Relaxed surfaces of FeAl2B2 (P4/mbm)

Miller indices refer to the conventional cell with roughly a = 5.5 Å, c = 3.2 Å. A slab's termination, or an adsorbate's site, needn't be the most stable one. Unless it was free, the lattice is the bulk crystal's, which may come from another functional.

A (201) slab with OH added as an adsorbate (Al16B16Fe8HO, net moment 0.4 μB), relaxed in r2SCAN with the first 20 atoms held:
42
Lattice="5.4972 0 0 0 8.3652 0 0 0 21.262" pbc="T T F"
B 4.705 0.822 5.912
B 3.541 5.005 5.912
Al 3.733 2.865 6.023
Al 4.513 7.048 6.023
Fe 2.781 0.577 6.313
Fe 5.465 4.76 6.313
B 0.643 0.231 6.476
Al 1.051 2.449 6.506
B 2.106 4.414 6.476
Al 1.698 6.632 6.506
B 4.893 3.336 7.892
B 3.353 7.518 7.892
Al 4.506 1.094 8.141
Al 3.74 5.276 8.141
Fe 2.766 2.944 8.362
Fe 5.48 7.127 8.362
Al 1.724 0.622 8.594
Al 1.025 4.804 8.594
B 0.62 2.558 8.77
B 2.129 6.741 8.77
B 3.362 1.527 10.012
B 4.895 5.719 9.963
Al 4.476 3.465 10.159
Al 3.769 7.648 10.154
Fe 2.735 5.327 10.388
Fe 5.492 1.179 10.479
Al 1.763 2.992 10.633
Al 0.991 7.183 10.609
B 2.143 0.749 10.884
B 0.617 4.939 10.855
B 3.419 3.901 12.169
Al 4.47 5.834 12.199
B 4.88 8.042 12.189
Al 3.74 1.638 12.385
Fe 0.056 3.595 12.411
Fe 2.732 7.652 12.441
Al 1.78 5.358 12.726
Al 1.034 1.238 12.834
B 0.803 7.451 12.817
B 2.097 3.191 12.859
O 5.033 1.987 13.778
H 4.922 2.318 14.674
